Relaxed surfaces of PdTa2Se6 (C2/m)

Miller indices refer to the conventional cell with roughly a = 13.1 Å, b = 3.4 Å, c = 10.8 Å, beta = 118.3°. A slab's termination, or an adsorbate's site, needn't be the most stable one. Unless it was free, the lattice is the bulk crystal's, which may come from another functional.

A (20-1) slab (3 Pd, 18 Se and 6 Ta atoms), relaxed in r2SCAN+rVV10:
27
Lattice="3.3858 0 0 1.6929 9.5484 0 0 0 31.145" pbc="T T F"
Se 3.386 9.11 7.426
Se 1.693 3.119 7.972
Se 3.386 5.997 7.979
Ta 1.693 7.783 8.895
Pd 1.693 1.083 9.354
Ta 3.386 3.937 9.787
Se 1.693 5.719 10.711
Se 3.386 8.585 10.718
Se 1.693 2.624 11.265
Se 3.386 0.614 13.661
Se 3.386 4.192 14.193
Se 1.693 7.067 14.206
Ta 3.386 8.847 15.135
Pd 3.386 2.152 15.572
Ta 1.693 5.006 16.01
Se 3.386 6.785 16.939
Se 3.386 0.112 16.952
Se 3.386 3.69 17.484
Se 1.693 1.68 19.88
Se 1.693 5.268 20.427
Se 3.386 8.133 20.434
Ta 3.386 0.367 21.358
Pd 1.693 3.221 21.791
Ta 3.386 6.07 22.25
Se 1.693 1.185 23.173
Se 1.693 7.856 23.166
Se 1.693 4.742 23.719
